Relaxed point defects in Sc2GeN (P63/mmc)

Each is one defect in a periodic cell, named by the atoms that it adds and removes. Nearby atoms may have rearranged, and its site needn't be the most stable one. Unless it was free, the lattice is the bulk crystal's, which may come from another functional.

One Sc vacancy (Ge18N18Sc35), relaxed in r2SCAN:
71
Lattice="-9.7193 0 0 4.8596 -8.4171 0 0 0 13.4968" pbc="T T T"
N -3.234 -5.608 0.027
N 0 -5.612 0.005
N 3.234 -5.608 0.027
N -8.099 -2.805 0.005
N -1.621 -2.805 0.005
N 0 -0.006 0.027
Sc -3.235 -7.484 1.223
Sc 0 -7.493 1.188
Sc 3.235 -7.484 1.223
Sc -4.86 -4.671 1.223
Sc -1.625 -4.679 1.236
Sc 1.625 -4.679 1.236
Sc -6.47 -1.865 1.188
Sc -3.249 -1.865 1.188
Sc 0 -1.865 1.236
Ge 0 -3.741 3.343
Ge -1.611 -6.632 3.384
Ge 1.611 -6.632 3.384
Ge -4.86 -6.547 3.389
Ge -6.41 -3.69 3.384
Ge -3.309 -3.69 3.384
Ge -8.021 -0.901 3.384
Ge -4.86 -0.935 3.38
Ge -1.699 -0.901 3.384
Sc -1.609 -4.67 5.489
Sc 1.609 -4.67 5.489
Sc 0 -1.883 5.489
Sc -3.28 -7.458 5.606
Sc 0 -7.504 5.58
Sc 3.28 -7.458 5.606
Sc -4.86 -4.723 5.606
Sc -6.46 -1.859 5.58
Sc -3.259 -1.859 5.58
N -3.12 -5.542 6.634
N 3.12 -5.542 6.634
N 0 -0.138 6.634
N -1.646 -8.402 6.791
N 1.646 -8.402 6.791
N 0 -5.607 6.751
N -4.86 -2.836 6.791
N -1.616 -2.808 6.751
N 1.616 -2.808 6.751
Sc -1.662 -6.522 7.963
Sc 1.662 -6.522 7.963
Sc -6.48 -3.789 7.963
Sc -3.24 -3.789 7.963
Sc 0 -3.741 7.955
Sc -8.141 -0.911 7.963
Sc -4.86 -0.935 8.033
Sc -1.578 -0.911 7.963
Ge -3.408 -7.385 10.08
Ge 0 -7.384 10.123
Ge 3.408 -7.385 10.08
Ge -4.86 -4.871 10.08
Ge -1.642 -4.689 10.127
Ge 1.642 -4.689 10.127
Ge -6.564 -1.919 10.123
Ge -3.155 -1.919 10.123
Ge 0 -1.845 10.127
Sc -4.86 -0.935 12.212
Sc -4.86 -6.547 12.327
Sc -1.636 -6.544 12.279
Sc 1.636 -6.544 12.279
Sc -6.474 -3.756 12.279
Sc -3.246 -3.756 12.279
Sc 0 -3.741 12.29
Sc -8.109 -0.923 12.279
Sc -1.61 -0.923 12.279
N -4.86 -2.803 13.472
N -6.477 -0.001 13.472
N -3.242 -0.001 13.472

One N vacancy (Ge18N17Sc36), relaxed in r2SCAN:
71
Lattice="-9.7193 0 0 4.8596 -8.4171 0 0 0 13.4968" pbc="T T T"
N -3.243 -5.617 0
N 3.243 -5.617 0
N -4.86 -2.806 0.005
N -1.617 -2.8 0
N 1.617 -2.8 0
N -6.486 0 0
N -3.234 0 0
Sc 0 -7.491 1.209
Sc -4.86 -4.697 1.216
Sc -1.628 -4.672 1.209
Sc 1.628 -4.672 1.209
Sc -6.497 -1.86 1.216
Sc -3.222 -1.86 1.216
Sc -3.145 -7.427 1.26
Sc 3.145 -7.427 1.26
Sc 0 -1.98 1.26
Ge -4.86 -6.765 3.37
Ge -1.428 -6.436 3.384
Ge 1.428 -6.436 3.384
Ge 0 -3.962 3.384
Ge -6.307 -3.642 3.371
Ge -3.412 -3.642 3.371
Ge -4.86 -1.134 3.371
Ge -8.289 -0.826 3.37
Ge -1.431 -0.826 3.37
Sc -3.227 -7.475 5.53
Sc 0 -7.497 5.54
Sc 3.227 -7.475 5.53
Sc -4.86 -4.693 5.531
Sc -1.633 -4.669 5.54
Sc 1.633 -4.669 5.54
Sc -6.494 -1.862 5.531
Sc -3.225 -1.862 5.531
Sc 0 -1.885 5.53
N -3.24 -5.613 6.748
N 3.24 -5.613 6.748
N -4.86 -2.806 6.742
N -1.619 -2.804 6.748
N 1.619 -2.804 6.748
N -6.481 0 6.748
N -3.238 0 6.748
N 0 0 6.748
N 0 -5.611 6.755
Sc -1.635 -6.555 7.966
Sc 1.635 -6.555 7.966
Sc -4.86 -6.532 7.967
Sc -6.492 -3.748 7.957
Sc -3.227 -3.748 7.957
Sc 0 -3.724 7.966
Sc -8.087 -0.943 7.967
Sc -4.86 -0.92 7.957
Sc -1.632 -0.943 7.967
Ge -3.429 -7.591 10.127
Ge 3.429 -7.591 10.127
Ge 0 -7.283 10.125
Ge -1.448 -4.776 10.125
Ge 1.448 -4.776 10.125
Ge -4.86 -4.455 10.112
Ge -6.288 -1.981 10.112
Ge -3.432 -1.981 10.112
Ge 0 -1.652 10.127
Sc -4.86 -6.437 12.237
Sc -8.005 -0.99 12.237
Sc -1.715 -0.99 12.237
Sc -1.638 -6.557 12.28
Sc 1.638 -6.557 12.28
Sc -6.488 -3.746 12.288
Sc -3.232 -3.746 12.288
Sc 0 -3.721 12.28
Sc -4.86 -0.926 12.288
N 0 -5.611 13.492
